Relaxed structures from a DFT study of interstitial C at the coincidence interface of Al3Sc(111) with O-terminated α-quartz SiO2(0001)

They can include metastable forms and reference structures, such as a clean host or a free molecule. Learned potentials proposed many of the starting structures, and made any amorphous part.

A periodic cell (Al60CO48Sc20Si20), relaxed in r2SCAN with the first 24 atoms held:
149
Lattice="8.6688 5.0049 0 -8.6688 5.0049 0 -0.9895 0.6145 26.0755" pbc="T T T"
Si -1.861 3.516 21.544
Si -6.321 6.066 21.567
Si 2.376 6.011 21.687
Si -1.43 8.113 21.749
O 2.099 2.583 21.96
O -2.145 4.993 22.058
O 1.904 7.372 22.425
O -1.345 9.436 22.685
O -1.459 2.54 22.798
O 2.559 5.065 23.048
O -6.461 5.19 22.994
O -0.917 7.055 22.97
Al 2.22 3.282 23.623
Al -2.137 5.674 23.707
Al 2.312 8.431 23.849
Sc 6.624 5.895 24.072
Al -0.446 3.307 24.202
Sc 0.767 5.935 24.161
Al -0.732 8.459 24.285
Al -3.807 3.241 24.42
Al 3.835 5.717 24.376
Sc -4.898 5.806 24.434
Al -7.719 5.936 24.428
Al -3.647 8.241 24.405
Sc -1.078 3.599 0.396
Al 3.319 6.032 0.422
Sc 1.816 8.49 0.436
Al 0.341 1.068 0.504
Al 1.837 3.594 0.49
Al 0.364 6.045 0.498
Al -1.115 8.574 0.475
Al -3.966 3.548 0.633
Sc 4.673 3.503 0.645
Al -5.416 6.016 0.578
Al 6.178 6.026 0.57
Al -2.534 6.074 0.616
Al -1.075 1.884 2.862
Sc 1.807 1.882 2.867
Al -5.43 4.365 2.889
Al -2.516 4.355 2.898
Al 0.354 4.375 2.854
Al 3.233 4.383 2.887
Al 6.144 4.377 2.927
Al -3.967 6.865 2.933
Sc -1.077 6.891 2.881
Al 1.805 6.871 2.856
Sc 4.688 6.856 2.901
Al 0.36 9.393 2.857
Al 0.352 2.714 5.24
Al 3.251 2.707 5.235
Al -6.864 5.217 5.22
Sc 1.808 5.213 5.232
Sc 7.582 5.211 5.245
Al 0.367 7.712 5.212
Al 3.265 7.703 5.248
Al -2.523 2.71 5.25
Sc -3.968 5.204 5.256
Al -1.084 5.205 5.258
Al 4.697 5.207 5.258
Al -2.523 7.7 5.266
Sc 1.792 8.551 7.541
Al 0.315 1.026 7.602
Al -3.98 3.536 7.612
Al 1.799 3.543 7.578
Sc 4.667 3.522 7.635
Al -5.403 6.028 7.571
Al 0.356 6.05 7.591
Al 3.249 6.046 7.626
Al 6.113 6.051 7.605
Al -1.095 8.529 7.59
Sc -1.106 3.544 7.651
Al -2.563 6.021 7.675
Sc 1.852 1.84 9.854
Al -5.428 4.333 9.866
Al 0.409 4.341 9.879
Al 6.145 4.334 9.868
Al 0.384 9.385 9.912
Sc -1.047 6.897 9.986
Al 1.853 6.902 9.95
Sc 4.722 6.865 10.029
Al -1.074 1.849 10.072
Al 3.183 4.406 10.112
Al -2.511 4.368 10.162
Al -3.919 6.944 10.2
C -2.5 8.076 11.607
Al -7.036 5.25 12.138
Al 0.67 5.709 12.133
Al 2.125 2.96 12.314
Al 4.638 4.14 12.28
Sc 7.327 4.89 12.26
Sc -4.291 4.418 12.393
Al -1.975 6.346 12.518
Al 2.206 7.644 12.851
O 1.016 4.099 13.195
O 4.033 7.568 13.238
O 5.503 5.384 13.393
O 3.623 3.118 13.473
O -8.363 5.096 13.47
O -3.457 5.96 13.526
O -0.747 5.718 13.736
Si 4.701 6.503 14.284
Si -4.355 6.983 14.426
Si 0.093 4.537 14.482
O 1.554 8.006 14.475
Si 0.488 9.139 14.789
O 3.519 5.723 15.045
O -0.77 3.31 15.074
O -5.497 6.09 15.113
O -1.004 8.559 15.084
O -3.12 2.358 15.362
O -3.448 7.73 15.507
O 1.032 5.051 15.675
O -7.738 5.092 16.024
Si -1.902 3.016 16.207
Si 2.477 5.471 16.248
Si -2.084 8.191 16.23
Si -6.25 5.555 16.444
O -5.458 4.282 17.038
O -2.234 4.422 16.953
O 3.087 4.265 17.14
O 6.261 4.509 17.089
O 2.249 6.788 17.13
O -1.56 6.982 17.15
O -1.434 1.952 17.324
O -6.305 6.735 17.517
Si -1.761 5.606 17.977
Si 2.852 8.015 17.967
Si 6.954 5.563 18.102
Si 2.806 3.109 18.23
O -0.329 5.279 18.641
O 4.227 7.528 18.635
O -0.318 9.961 18.599
O 1.577 3.544 19.145
O -2.881 5.815 19.128
O -4.538 7.85 19.114
O 1.772 8.407 19.089
O 5.972 5.763 19.378
Si 0.578 9.267 19.739
Si 0.426 4.436 19.802
Si 4.846 6.788 19.924
Si -3.761 6.793 20.079
O -0.657 3.458 20.466
O -7.457 5.447 20.614
O -0.345 8.236 20.568
O 3.684 6.008 20.752
O -3.191 2.887 20.88
O 1.101 5.443 20.877
O -4.846 5.891 20.89
O -2.83 7.675 21.083

A periodic cell (Al60O48Sc20Si20), relaxed in r2SCAN with the first 24 atoms held:
148
Lattice="8.6688 5.0049 0 -8.6688 5.0049 0 -0.9895 0.6145 26.0755" pbc="T T T"
Si -1.861 3.516 21.544
Si -6.321 6.066 21.567
Si 2.376 6.011 21.687
Si -1.43 8.113 21.749
O 2.099 2.583 21.96
O -2.145 4.993 22.058
O 1.904 7.372 22.425
O -1.345 9.436 22.685
O -1.459 2.54 22.798
O 2.559 5.065 23.048
O -6.461 5.19 22.994
O -0.917 7.055 22.97
Al 2.22 3.282 23.623
Al -2.137 5.674 23.707
Al 2.312 8.431 23.849
Sc 6.624 5.895 24.072
Al -0.446 3.307 24.202
Sc 0.767 5.935 24.161
Al -0.732 8.459 24.285
Al -3.807 3.241 24.42
Al 3.835 5.717 24.376
Sc -4.898 5.806 24.434
Al -7.719 5.936 24.428
Al -3.647 8.241 24.405
Sc -1.085 3.581 0.395
Al 3.31 6.012 0.425
Sc 1.807 8.471 0.439
Al 0.333 1.048 0.504
Al 1.827 3.576 0.493
Al 0.353 6.026 0.493
Al -1.123 8.556 0.476
Al -3.977 3.526 0.63
Sc 4.661 3.484 0.641
Al -5.421 5.992 0.582
Al 6.167 6.009 0.569
Al -2.542 6.056 0.614
Al -1.089 1.847 2.853
Sc 1.794 1.841 2.87
Al -5.45 4.323 2.892
Al -2.528 4.318 2.89
Al 0.34 4.34 2.854
Al 3.214 4.348 2.889
Al 6.127 4.342 2.92
Al -3.984 6.826 2.925
Al 1.788 6.835 2.863
Sc 4.671 6.821 2.905
Sc -1.09 6.856 2.876
Al 0.35 9.351 2.861
Al -2.55 2.653 5.245
Al 0.334 2.657 5.226
Al 3.227 2.654 5.238
Sc -3.996 5.142 5.242
Al -6.891 5.154 5.237
Al -1.106 5.157 5.238
Sc 1.786 5.166 5.243
Sc 7.562 5.162 5.228
Al 0.348 7.666 5.225
Al 4.675 5.164 5.271
Al -2.549 7.651 5.25
Al 3.23 7.654 5.267
Al 0.273 0.947 7.6
Al -4.014 3.453 7.624
Sc -1.113 3.471 7.591
Al 1.77 3.467 7.564
Sc 4.643 3.459 7.616
Al -5.439 5.944 7.573
Al -2.596 5.936 7.603
Al 0.334 5.963 7.587
Al 6.097 5.97 7.617
Al -1.127 8.473 7.569
Sc 1.748 8.461 7.63
Al 3.225 5.982 7.653
Sc 1.777 1.804 9.846
Al -5.477 4.276 9.921
Al 0.364 4.279 9.93
Al 6.097 4.269 9.903
Sc -1.082 6.755 9.887
Al -1.123 1.834 10.012
Al -2.524 4.246 10.022
Al -3.998 6.76 9.968
Al 0.299 9.316 9.995
Al 3.182 4.31 10.061
Sc 4.673 6.793 10.058
Al 1.772 6.776 10.238
Al -7.024 5.41 12.182
Al -2.375 7.38 12.163
Al 2.089 3.103 12.293
Sc 7.253 5.127 12.35
Al -0.18 5.704 12.291
Al 4.575 4.397 12.353
Sc -4.149 4.721 12.358
Al 2.339 7.882 12.647
O 0.94 4.173 13.153
O -4.601 2.894 13.334
O 5.477 5.703 13.362
O -3.421 6.377 13.351
O -8.368 5.17 13.47
O 3.517 3.34 13.554
O -0.781 5.645 13.981
O 1.428 7.904 14.176
Si 4.719 6.781 14.329
Si -4.348 7.186 14.408
Si 0.188 4.518 14.58
Si 0.517 9.104 14.706
O -5.329 6.07 15.044
O 3.598 5.908 15.078
O -0.968 8.626 15.139
O -0.567 3.234 15.228
O -3.039 2.535 15.41
O -3.47 7.877 15.549
O 1.208 5.007 15.714
O -7.541 4.978 15.932
Si -1.79 3.079 16.28
Si 2.573 5.609 16.286
Si -2.076 8.275 16.256
Si -6.134 5.622 16.384
O -2.134 4.504 16.966
O 2.251 6.998 17.033
O 6.27 4.6 17.103
O -5.349 4.456 17.188
O -1.576 7.077 17.202
O 3.203 4.502 17.292
O -6.282 6.938 17.289
O -1.422 2.018 17.435
Si -1.726 5.685 18.004
Si 2.897 8.117 17.99
Si 2.829 3.206 18.191
Si 6.974 5.601 18.151
O 4.238 7.503 18.628
O -0.29 9.962 18.589
O -0.295 5.365 18.675
O 1.555 3.544 19.098
O -2.862 5.832 19.149
O -4.563 7.829 19.104
O 1.814 8.433 19.135
O 6.002 5.765 19.44
Si 0.587 9.273 19.748
Si 0.43 4.444 19.793
Si 4.851 6.788 19.936
Si -3.767 6.8 20.081
O -0.667 3.471 20.449
O -7.475 5.463 20.628
O -0.345 8.239 20.566
O 3.687 6.008 20.759
O -3.204 2.901 20.89
O 1.11 5.42 20.89
O -4.846 5.889 20.893
O -2.839 7.689 21.087

A periodic cell (Al60CO48Sc20Si20), relaxed in r2SCAN with the first 24 atoms held:
149
Lattice="8.6688 5.0049 0 -8.6688 5.0049 0 -0.9895 0.6145 26.0755" pbc="T T T"
Si -1.861 3.516 21.544
Si -6.321 6.066 21.567
Si 2.376 6.011 21.687
Si -1.43 8.113 21.749
O 2.099 2.583 21.96
O -2.145 4.993 22.058
O 1.904 7.372 22.425
O -1.345 9.436 22.685
O -1.459 2.54 22.798
O 2.559 5.065 23.048
O -6.461 5.19 22.994
O -0.917 7.055 22.97
Al 2.22 3.282 23.623
Al -2.137 5.674 23.707
Al 2.312 8.431 23.849
Sc 6.624 5.895 24.072
Al -0.446 3.307 24.202
Sc 0.767 5.935 24.161
Al -0.732 8.459 24.285
Al -3.807 3.241 24.42
Al 3.835 5.717 24.376
Sc -4.898 5.806 24.434
Al -7.719 5.936 24.428
Al -3.647 8.241 24.405
Sc -1.055 3.63 0.389
Al 3.343 6.061 0.427
Sc 1.838 8.517 0.445
Al 0.365 1.098 0.51
Al 1.863 3.624 0.496
Al 0.388 6.073 0.502
Al -1.091 8.602 0.477
Al -3.938 3.58 0.647
Al -5.395 6.05 0.577
Al -2.514 6.102 0.617
Al 6.203 6.054 0.576
Sc 4.702 3.539 0.66
Al -1.028 1.938 2.861
Sc 1.857 1.931 2.879
Al -5.39 4.412 2.906
Al -2.469 4.405 2.9
Al 0.397 4.427 2.863
Al 3.274 4.435 2.908
Al 6.185 4.431 2.939
Al -3.926 6.91 2.943
Sc -1.034 6.95 2.875
Al 1.849 6.924 2.877
Sc 4.732 6.907 2.921
Al 0.41 9.442 2.873
Al 0.428 2.783 5.229
Al -6.807 5.28 5.245
Al -1.018 5.287 5.233
Al 0.425 7.79 5.23
Al -2.463 2.778 5.258
Al 3.313 2.779 5.266
Sc -3.909 5.256 5.272
Sc 1.87 5.292 5.268
Al 4.756 5.279 5.303
Sc 7.641 5.298 5.253
Al -2.473 7.781 5.268
Al 3.313 7.772 5.279
Al 0.405 1.11 7.588
Sc -0.983 3.635 7.578
Al 1.879 3.645 7.609
Al -5.348 6.096 7.594
Al -2.486 6.109 7.598
Al 0.428 6.129 7.605
Al -1.021 8.637 7.575
Sc 1.868 8.612 7.617
Al -3.903 3.614 7.675
Sc 4.75 3.612 7.684
Al 3.327 6.124 7.705
Al 6.204 6.137 7.674
Sc 1.849 1.993 9.857
Sc -1.026 6.978 9.884
Al 0.394 9.468 9.934
Al -5.397 4.465 9.988
Al -2.351 4.461 9.965
Al 0.468 4.505 10.011
Al 6.34 4.532 9.962
Al -3.929 6.819 9.979
Al -1.019 2.092 10.096
Sc 4.782 6.989 10.124
Al 3.273 4.473 10.248
Al 1.827 6.888 10.177
C -2.333 3.085 11.474
Al -7.165 5.493 12.074
Al -2.542 7.514 12.149
Al 5.125 4.847 12.303
Sc -3.753 4.497 12.385
Al 2.179 3.015 12.456
Al -0.042 6.76 12.546
Al 2.425 8.093 12.454
Sc -1.171 2.063 12.955
O 0.622 3.33 13.333
O -3.37 6.356 13.332
O -8.572 5.36 13.351
O -4.791 2.955 13.547
O 5.661 6.006 13.656
O 1.021 7.914 13.69
O -0.46 5.651 13.838
O 3.217 2.991 13.881
Si 0.082 4.322 14.492
Si 4.519 6.811 14.505
Si -4.344 7.018 14.469
Si 0.336 9.202 14.473
O -1.147 3.297 15.012
O 3.382 5.77 14.979
O -1.029 8.642 15.104
O -5.009 5.708 15.166
O -3.459 7.782 15.58
O 1.082 4.638 15.716
O -7.454 4.862 15.657
O -3.475 2.531 15.785
Si 2.442 5.35 16.233
Si -6.081 5.405 16.326
Si -2.091 8.255 16.257
Si -2.082 3.097 16.365
O 2.124 6.723 17.035
O -2.224 4.534 17.055
O 6.267 4.58 17.115
O -5.497 4.199 17.208
O 3.173 4.282 17.195
O -6.286 6.724 17.242
O -1.516 7.082 17.21
O -1.446 2.017 17.384
Si -1.7 5.712 18.045
Si 2.772 7.859 17.988
Si 2.791 3.017 18.134
Si 6.99 5.595 18.136
O -0.248 9.976 18.544
O -0.261 5.314 18.647
O 4.134 7.3 18.636
O 1.517 3.417 19.03
O -4.604 7.728 19.085
O 1.708 8.239 19.131
O -2.79 5.868 19.223
O 6.054 5.757 19.453
Si 0.587 9.235 19.715
Si 0.463 4.384 19.761
Si 4.864 6.739 19.955
Si -3.764 6.795 20.119
O -0.643 3.465 20.472
O -0.391 8.254 20.54
O -7.405 5.404 20.578
O -3.184 2.923 20.821
O 1.183 5.386 20.814
O -4.822 5.881 20.947
O 3.756 5.979 20.862
O -2.867 7.725 21.115

A periodic cell (Al60CO48Sc20Si20), relaxed in r2SCAN with the first 24 atoms held:
149
Lattice="8.6688 5.0049 0 -8.6688 5.0049 0 -0.9895 0.6145 26.0755" pbc="T T T"
Si -1.861 3.516 21.544
Si -6.321 6.066 21.567
Si 2.376 6.011 21.687
Si -1.43 8.113 21.749
O 2.099 2.583 21.96
O -2.145 4.993 22.058
O 1.904 7.372 22.425
O -1.345 9.436 22.685
O -1.459 2.54 22.798
O 2.559 5.065 23.048
O -6.461 5.19 22.994
O -0.917 7.055 22.97
Al 2.22 3.282 23.623
Al -2.137 5.674 23.707
Al 2.312 8.431 23.849
Sc 6.624 5.895 24.072
Al -0.446 3.307 24.202
Sc 0.767 5.935 24.161
Al -0.732 8.459 24.285
Al -3.807 3.241 24.42
Al 3.835 5.717 24.376
Sc -4.898 5.806 24.434
Al -7.719 5.936 24.428
Al -3.647 8.241 24.405
Sc -1.058 3.608 0.39
Al 3.34 6.038 0.425
Sc 1.836 8.494 0.44
Al 0.362 1.076 0.507
Al 1.859 3.601 0.495
Al 0.384 6.051 0.499
Al -1.093 8.581 0.476
Al -3.943 3.557 0.64
Al -5.397 6.025 0.579
Al 6.2 6.034 0.571
Al -2.515 6.081 0.615
Sc 4.697 3.515 0.654
Al -1.034 1.898 2.856
Sc 1.849 1.893 2.878
Al -5.395 4.374 2.897
Al -2.475 4.369 2.893
Al 0.392 4.389 2.861
Al 3.267 4.396 2.899
Al 6.182 4.392 2.927
Al -3.932 6.875 2.938
Sc -1.04 6.908 2.872
Al 1.843 6.883 2.869
Sc 4.729 6.868 2.911
Al 0.405 9.402 2.86
Al -2.465 2.726 5.247
Al 0.416 2.73 5.243
Al -6.808 5.221 5.228
Al -1.03 5.231 5.243
Sc 7.646 5.234 5.229
Al 0.42 7.729 5.222
Al 3.304 2.73 5.263
Sc -3.915 5.212 5.26
Sc 1.855 5.233 5.258
Al 4.749 5.222 5.281
Al -2.477 7.727 5.266
Al 3.315 7.712 5.266
Al 0.403 1.027 7.597
Al -3.913 3.555 7.627
Sc -1.029 3.57 7.606
Al 1.86 3.582 7.62
Al -5.356 6.048 7.574
Al -2.501 6.047 7.628
Al 0.41 6.057 7.608
Al 6.19 6.065 7.577
Sc 1.878 8.529 7.583
Al -1.007 8.571 7.573
Sc 4.743 3.571 7.675
Al 3.304 6.048 7.663
Al -0.904 1.931 9.933
Sc 1.923 1.924 9.87
Al -5.385 4.356 9.907
Al 6.371 4.435 9.943
Sc -1.021 6.89 9.916
Al 0.475 9.356 9.923
Al -3.915 6.816 9.963
Sc 4.798 6.894 10.044
Al -2.444 4.4 10.081
Al 0.435 4.401 10.099
Al 1.843 6.812 10.163
Al 3.357 4.385 10.294
C 6.548 6.072 11.183
Al -7.051 5.392 12.077
Al -2.53 7.61 12.142
Al 5.356 5.049 12.344
Sc -4.176 4.882 12.426
Al 2.471 7.973 12.443
Al 2.196 2.964 12.482
Al -0.054 6.714 12.558
Sc -1.065 1.853 12.885
O 0.621 3.268 13.325
O -8.483 5.284 13.36
O -3.38 6.536 13.369
O -4.685 3.003 13.489
O 1.072 7.837 13.703
O -0.479 5.588 13.82
O 5.784 6.103 13.827
O 3.21 3.111 13.927
Si 0.099 4.279 14.487
Si -4.353 7.152 14.531
Si 0.404 9.13 14.492
Si 4.584 6.92 14.556
O 3.436 5.871 14.991
O -1.093 3.28 15.078
O -0.981 8.6 15.11
O -4.998 5.781 15.152
O 1.14 4.673 15.659
O -7.398 4.816 15.669
O -3.455 7.857 15.659
O -3.491 2.683 15.846
Si 2.47 5.408 16.211
Si -6.052 5.438 16.329
Si -2.058 8.326 16.286
Si -2.061 3.187 16.401
O -2.186 4.657 17.024
O 2.129 6.782 17.009
O 6.321 4.707 17.053
O -5.455 4.262 17.244
O 3.18 4.342 17.2
O -6.284 6.777 17.21
O -1.503 7.198 17.301
O -1.47 2.135 17.478
Si 2.778 7.903 17.982
Si 2.795 3.062 18.121
Si -1.68 5.787 18.068
Si 6.997 5.672 18.151
O 4.119 7.32 18.648
O -0.251 10.033 18.557
O -0.248 5.356 18.662
O 1.518 3.442 19.021
O -4.604 7.749 19.074
O 1.691 8.272 19.107
O -2.783 5.891 19.239
O 6.035 5.756 19.455
Si 0.573 9.256 19.712
Si 0.459 4.398 19.761
Si 4.854 6.747 19.958
Si -3.77 6.817 20.119
O -0.648 3.473 20.463
O -0.403 8.264 20.528
O -7.414 5.408 20.59
O -3.188 2.924 20.828
O 1.176 5.386 20.828
O -4.828 5.891 20.935
O 3.752 5.977 20.86
O -2.877 7.738 21.126

A periodic cell (Al60CO48Sc20Si20), relaxed in r2SCAN with the first 24 atoms held:
149
Lattice="8.6688 5.0049 0 -8.6688 5.0049 0 -0.9895 0.6145 26.0755" pbc="T T T"
Si -1.861 3.516 21.544
Si -6.321 6.066 21.567
Si 2.376 6.011 21.687
Si -1.43 8.113 21.749
O 2.099 2.583 21.96
O -2.145 4.993 22.058
O 1.904 7.372 22.425
O -1.345 9.436 22.685
O -1.459 2.54 22.798
O 2.559 5.065 23.048
O -6.461 5.19 22.994
O -0.917 7.055 22.97
Al 2.22 3.282 23.623
Al -2.137 5.674 23.707
Al 2.312 8.431 23.849
Sc 6.624 5.895 24.072
Al -0.446 3.307 24.202
Sc 0.767 5.935 24.161
Al -0.732 8.459 24.285
Al -3.807 3.241 24.42
Al 3.835 5.717 24.376
Sc -4.898 5.806 24.434
Al -7.719 5.936 24.428
Al -3.647 8.241 24.405
Sc -1.084 3.612 0.393
Al 3.314 6.045 0.424
Sc 1.807 8.502 0.444
Al 0.335 1.081 0.506
Al 1.83 3.609 0.498
Al 0.356 6.058 0.497
Al -1.121 8.586 0.476
Al -3.973 3.555 0.635
Al -5.421 6.028 0.58
Al 6.169 6.04 0.572
Al -2.546 6.086 0.62
Sc 4.667 3.519 0.65
Al -1.084 1.907 2.857
Sc 1.799 1.903 2.873
Al -5.446 4.385 2.896
Al -2.527 4.379 2.896
Al 0.342 4.4 2.859
Al 3.218 4.406 2.896
Al 6.13 4.399 2.931
Al -3.982 6.884 2.938
Sc -1.088 6.917 2.877
Al 1.794 6.894 2.868
Sc 4.675 6.877 2.912
Al 0.355 9.412 2.869
Al -2.536 2.742 5.246
Al 0.345 2.74 5.238
Al -6.882 5.24 5.235
Sc 7.576 5.242 5.238
Al -1.103 5.25 5.24
Al 0.351 7.745 5.233
Al 3.23 2.741 5.265
Sc -3.993 5.232 5.258
Sc 1.784 5.245 5.252
Al 4.68 5.229 5.279
Al -2.546 7.738 5.271
Al 3.236 7.735 5.264
Al 0.316 1.058 7.599
Al -3.989 3.59 7.601
Sc -1.118 3.589 7.587
Al 1.755 3.596 7.619
Al -5.446 6.075 7.593
Al -2.582 6.066 7.625
Al 0.33 6.059 7.617
Al 3.198 6.056 7.636
Al 6.128 6.076 7.589
Sc 1.795 8.549 7.615
Al -1.102 8.575 7.585
Sc 4.645 3.597 7.687
Al -1.103 1.928 9.941
Sc 1.779 1.915 9.912
Al -5.469 4.376 9.941
Sc -1.109 6.911 9.944
Sc 4.657 6.927 9.919
Al 0.303 4.404 10.043
Al 6.219 4.48 9.961
Al -4.005 6.831 9.979
Al 0.32 9.418 9.958
Al -2.492 4.356 10.119
Al 1.756 6.809 10.163
Al 3.122 4.412 10.276
C 3.255 6.075 11.566
Al -6.986 5.262 12.08
Al -2.647 7.77 12.113
Al 4.93 5.198 12.247
Al 2.224 2.919 12.488
Sc -4.184 4.914 12.466
Al 2.642 7.719 12.525
Al -0.163 6.733 12.567
Sc -0.851 1.844 12.777
O 0.629 3.273 13.297
O -3.392 6.621 13.345
O -8.438 5.196 13.351
O 5.845 6.275 13.521
O -4.647 3.148 13.65
O 1.117 7.746 13.679
O -0.548 5.553 13.796
O 3.175 3.103 13.971
Si 0.158 4.31 14.474
Si 4.745 6.978 14.523
Si -4.334 7.19 14.55
Si 0.485 9.053 14.489
O 3.685 5.846 14.993
O -0.901 8.55 15.13
O -0.894 3.281 15.209
O -4.908 5.803 15.194
O 1.285 4.793 15.512
O -7.293 4.757 15.637
O -3.416 7.934 15.636
O -3.287 2.62 15.844
Si 2.614 5.439 16.148
Si -5.991 5.435 16.334
Si -2.016 8.357 16.287
Si -1.922 3.196 16.467
O 2.245 6.823 16.921
O -2.154 4.674 17.041
O 6.394 4.771 17.009
O 3.204 4.342 17.183
O -6.285 6.783 17.19
O -5.387 4.292 17.286
O -1.522 7.233 17.336
O -1.385 2.172 17.596
Si 2.832 7.908 17.97
Si 2.797 3.069 18.105
Si -1.674 5.811 18.088
Si 7.041 5.678 18.177
O 4.156 7.3 18.644
O -0.226 9.995 18.564
O -0.237 5.387 18.672
O 1.516 3.459 18.995
O -4.612 7.746 19.068
O 1.708 8.23 19.078
O -2.783 5.892 19.252
O 6.05 5.721 19.464
Si 0.602 9.216 19.712
Si 0.462 4.405 19.758
Si 4.872 6.723 19.962
Si -3.774 6.825 20.121
O -0.646 3.481 20.461
O -0.381 8.241 20.54
O -7.385 5.377 20.58
O -3.178 2.908 20.826
O 1.18 5.382 20.83
O -4.822 5.9 20.946
O 3.753 5.971 20.858
O -2.876 7.754 21.117

A periodic cell (Al60CO48Sc20Si20), relaxed in r2SCAN with the first 24 atoms held:
149
Lattice="8.6688 5.0049 0 -8.6688 5.0049 0 -0.9895 0.6145 26.0755" pbc="T T T"
Si -1.861 3.516 21.544
Si -6.321 6.066 21.567
Si 2.376 6.011 21.687
Si -1.43 8.113 21.749
O 2.099 2.583 21.96
O -2.145 4.993 22.058
O 1.904 7.372 22.425
O -1.345 9.436 22.685
O -1.459 2.54 22.798
O 2.559 5.065 23.048
O -6.461 5.19 22.994
O -0.917 7.055 22.97
Al 2.22 3.282 23.623
Al -2.137 5.674 23.707
Al 2.312 8.431 23.849
Sc 6.624 5.895 24.072
Al -0.446 3.307 24.202
Sc 0.767 5.935 24.161
Al -0.732 8.459 24.285
Al -3.807 3.241 24.42
Al 3.835 5.717 24.376
Sc -4.898 5.806 24.434
Al -7.719 5.936 24.428
Al -3.647 8.241 24.405
Sc -1.038 3.627 0.393
Al 3.357 6.059 0.425
Sc 1.858 8.516 0.439
Al 0.38 1.096 0.511
Al 1.883 3.622 0.489
Al 0.408 6.071 0.504
Al -1.072 8.599 0.476
Al -3.919 3.584 0.647
Al -5.38 6.051 0.573
Al -2.492 6.101 0.614
Al 6.222 6.052 0.57
Sc 4.722 3.538 0.658
Al -0.999 1.941 2.863
Sc 1.881 1.936 2.873
Al -5.355 4.416 2.899
Al -2.434 4.403 2.907
Al 0.425 4.426 2.865
Al 3.3 4.436 2.896
Al 6.222 4.432 2.929
Al -3.896 6.908 2.94
Sc -1.002 6.942 2.884
Al 1.881 6.921 2.862
Sc 4.766 6.906 2.906
Al 0.44 9.442 2.859
Al -6.766 5.292 5.22
Sc 7.695 5.291 5.239
Al 0.463 7.784 5.225
Al -2.405 2.786 5.27
Al 0.455 2.797 5.258
Al 3.343 2.778 5.257
Sc -3.866 5.264 5.276
Al -0.979 5.272 5.269
Sc 1.912 5.29 5.258
Al 4.81 5.279 5.264
Al -2.421 7.769 5.266
Al 3.373 7.771 5.251
Sc 1.929 8.632 7.534
Al 0.46 1.147 7.6
Sc 4.8 3.62 7.612
Al 1.936 3.681 7.639
Al -5.301 6.125 7.583
Al 0.495 6.136 7.625
Al 3.407 6.116 7.622
Al 6.277 6.122 7.621
Al -0.967 8.613 7.565
Al -3.837 3.629 7.655
Sc -0.939 3.674 7.724
Al -2.414 6.122 7.655
Al 0.458 9.498 9.813
Sc 1.941 2.004 9.902
Al -5.358 4.411 9.923
Al 6.404 4.458 9.899
Al -3.845 6.879 9.922
Al 2.023 6.957 9.863
Al -0.925 1.928 10.011
Sc -0.876 6.935 10.05
Sc 4.898 6.963 9.991
Al 3.457 4.452 10.164
Al -2.342 4.405 10.313
Al 0.642 4.567 10.377
C 0.988 6.363 11.442
Al -7.177 5.365 12.053
Al 5.186 4.97 12.188
Al -2.634 7.58 12.165
Al 2.109 7.78 12.419
Al 2.12 3.024 12.475
Sc -4.422 4.743 12.532
Sc -1.05 2.016 12.883
Al -0.324 6.704 12.854
O 0.53 3.402 13.298
O -3.578 6.471 13.301
O -8.61 5.373 13.386
O 5.7 6.207 13.508
O 3.66 7.866 13.454
O 0.831 7.885 13.812
O 3.076 3.091 13.957
O -0.743 5.575 14.115
Si 4.499 6.86 14.421
Si -4.477 7.104 14.5
Si 0.234 9.226 14.543
Si 0.031 4.282 14.58
O 3.518 5.714 14.988
O -1.042 3.137 15.129
O -5.131 5.717 15.087
O -1.173 8.777 15.174
O -3.554 7.761 15.64
O -3.51 2.658 15.662
O 1.157 4.645 15.668
O -7.531 4.863 15.719
Si 2.509 5.344 16.206
Si -6.132 5.408 16.322
Si -2.183 8.243 16.314
Si -2.114 3.06 16.37
O 2.181 6.739 16.97
O -2.221 4.498 17.062
O -5.491 4.22 17.189
O 3.182 4.293 17.224
O -6.289 6.742 17.222
O -1.536 7.045 17.181
O 6.149 4.492 17.264
O -1.602 1.947 17.411
Si -1.703 5.686 18.04
Si 2.785 7.868 17.959
Si 2.791 3.018 18.141
Si 6.921 5.544 18.202
O -0.257 5.309 18.638
O 4.141 7.313 18.633
O -0.285 9.972 18.561
O 1.513 3.406 19.035
O -4.609 7.705 19.087
O 1.69 8.236 19.079
O -2.788 5.853 19.222
O 6.039 5.744 19.543
Si 0.585 9.228 19.707
Si 0.461 4.382 19.761
Si 4.853 6.759 19.971
Si -3.76 6.782 20.122
O -0.649 3.463 20.465
O -0.377 8.245 20.548
O -7.387 5.393 20.562
O -3.2 2.949 20.828
O 1.182 5.383 20.813
O 3.745 5.991 20.859
O -4.817 5.877 20.959
O -2.861 7.722 21.105
